Relaxed structures from a DFT study of the aqueous cleavage of the Si-N bond of Si(OSiH3)2(NH2)-NHSiH3 (a cluster model of silicon oxynitride) by acid hydrolysis with H3O⁺; 3 further explicit waters

They can include metastable forms and fragments. Learned potentials proposed many of the starting structures.

The reactants' complex (21 H, 2 N, 6 O and 4 Si atoms, charge +1, singlet), relaxed in B3LYP-D4 in a continuum of water:
33
pbc="F F F"
N 0.86 -1.48 -0.366
Si 0.55 -0.263 0.944
O 2 0.286 1.348
Si 3.468 1.035 1.29
O -0.13 -1.15 2.102
Si -1.128 -1.305 3.412
N -0.46 0.944 0.347
Si -0.11 2.518 -0.299
O -1.675 -1.687 -1.614
O -0.533 0.107 -3.404
O -3.216 -0.228 0.117
O 2.045 -0.08 -2.493
H 1.351 -2.323 -0.044
H -0.04 -1.776 -0.807
H 3.937 1.085 -0.113
H 3.327 2.406 1.83
H 4.413 0.254 2.119
H -0.768 -2.563 4.102
H -0.944 -0.148 4.318
H -2.532 -1.362 2.943
H -1.453 0.67 0.301
H -0.582 3.601 0.601
H 1.358 2.631 -0.463
H -0.775 2.688 -1.614
H -2.323 -1.241 -1.015
H -0.942 0.971 -3.246
H -2.123 -2.472 -1.962
H 2.379 0.779 -2.193
H -0.997 -0.511 -2.791
H -3.991 0.223 -0.254
H -3.539 -0.667 0.92
H 1.149 0.102 -2.875
H 1.426 -1.046 -1.138

The products' complex (21 H, 2 N, 6 O and 4 Si atoms, charge +1, singlet), relaxed in B3LYP-D4 in a continuum of water:
33
pbc="F F F"
N -3.368 -0.53 0.032
Si -1.382 -0.412 -0.239
O 0.329 -0.224 -0.489
Si 1.524 -1.341 -0.652
O -1.356 -2.055 -0.431
Si -1.793 -3.457 -1.15
N 1.173 2.352 0.053
Si 1.923 3.085 -1.435
O -1.235 0.181 1.322
O 0.955 -0.148 2.953
O 2.801 1.716 2.215
O -1.79 0.592 -1.508
H -3.636 -1.174 0.783
H -3.84 -0.859 -0.816
H 2.799 -0.589 -0.75
H 1.594 -2.256 0.514
H 1.35 -2.151 -1.884
H -1.044 -4.564 -0.509
H -3.251 -3.687 -0.984
H -1.474 -3.416 -2.598
H 1.855 2.219 0.85
H 3.039 2.189 -1.789
H 2.373 4.438 -1.059
H 0.863 3.101 -2.459
H -2.024 0.277 1.872
H 0.388 2.904 0.423
H -3.792 0.377 0.252
H 0.801 1.386 -0.146
H 1.238 -1.071 2.86
H 2.202 0.984 2.514
H 0.186 -0.053 2.342
H 3.615 1.277 1.924
H -1.026 0.911 -2.01

An intermediate (21 H, 2 N, 6 O and 4 Si atoms, charge +1, singlet), relaxed in B3LYP-D4 in a continuum of water:
33
pbc="F F F"
N -2.545 -1.126 0.373
Si -0.843 -0.213 0.079
O -1.633 1.219 -0.029
Si -2.07 2.546 -0.886
O -0.37 -0.693 1.574
Si 0.436 -0.423 2.976
N -0.493 -1.194 -1.304
Si 0.364 -0.686 -2.742
O 0.982 3.081 0.776
O 1.559 -3.043 -0.164
O 0.786 0.681 -0.23
O 2.869 -0.722 0.418
H -3.014 -0.744 1.2
H -3.2 -1.017 -0.409
H -2.529 3.583 0.066
H -0.928 3.062 -1.678
H -3.178 2.196 -1.809
H 1.315 -1.583 3.255
H 1.249 0.813 2.889
H -0.551 -0.28 4.074
H -1.182 -1.917 -1.514
H 1.833 -0.751 -2.57
H -0.032 -1.632 -3.814
H -0.002 0.69 -3.157
H 1.516 3.059 1.587
H 0.792 -2.542 -0.519
H 1.43 3.717 0.197
H 3.62 -0.604 -0.183
H 1.219 -3.495 0.624
H 1.638 0.174 -0.006
H 0.878 1.614 0.144
H 2.529 -1.636 0.24
H -2.443 -2.133 0.54

An intermediate (21 H, 2 N, 6 O and 4 Si atoms, charge +1, singlet), relaxed in B3LYP-D4 in a continuum of water:
33
pbc="F F F"
N -0.509 2.482 -0.688
Si -0.202 0.786 0.235
O 1.198 0.584 -0.603
Si 2.147 0.379 -1.923
O -0.138 1.537 1.686
Si 0.206 2.714 2.771
N 0.14 -0.94 1.112
Si 1.816 -1.188 1.736
O -1.652 0.29 -0.371
O -2.841 -2.069 0.192
O -1.11 -0.903 -2.896
O -0.507 -2.854 -1.039
H 0.27 3.141 -0.583
H -1.349 2.961 -0.349
H 3.525 0.784 -1.562
H 2.14 -1.044 -2.335
H 1.655 1.224 -3.039
H 0.282 4.03 2.086
H -0.87 2.745 3.788
H 1.504 2.425 3.424
H -0.053 -1.691 0.422
H 2.616 -1.727 0.62
H 1.735 -2.169 2.841
H 2.347 0.098 2.221
H -1.447 -0.358 -2.155
H -2.887 -2.32 1.127
H -2.102 -2.6 -0.182
H -0.104 -3.674 -1.36
H -0.547 -1.077 1.864
H -0.648 -2.281 -1.831
H -1.886 -1.082 -3.449
H -2.083 -0.552 -0.068
H -0.644 2.352 -1.696

An intermediate (21 H, 2 N, 6 O and 4 Si atoms, charge +1, singlet), relaxed in B3LYP-D4 in a continuum of water:
33
pbc="F F F"
N -1.459 -1.72 1.166
Si -0.825 -0.495 -0.318
O -0.463 0.602 0.915
Si -0.015 2.194 0.729
O -0.279 0.578 -1.553
Si 0.765 0.638 -2.806
N -2.411 -0.579 -0.988
Si -2.962 0.326 -2.358
O 2.997 -0.069 2.406
O 0.636 -0.304 3.244
O 0.407 -1.607 -0.64
O 2.955 -0.976 0.086
H -2.201 -1.275 1.715
H -0.72 -1.966 1.833
H 1.314 2.329 0.091
H -1.031 2.964 -0.023
H 0.072 2.732 2.109
H 2.173 0.694 -2.332
H 0.483 1.869 -3.586
H 0.626 -0.538 -3.704
H -3.128 -1.142 -0.535
H -2.238 0.003 -3.614
H -2.899 1.797 -2.167
H -4.39 -0.044 -2.555
H 0.347 -2.496 -0.262
H 2.976 -0.428 1.403
H 3.241 0.873 2.384
H 2.029 -0.138 2.801
H 0.409 0.246 4.011
H -1.844 -2.606 0.822
H 0.112 0.053 2.485
H 2.029 -1.182 -0.206
H 3.294 -0.332 -0.557
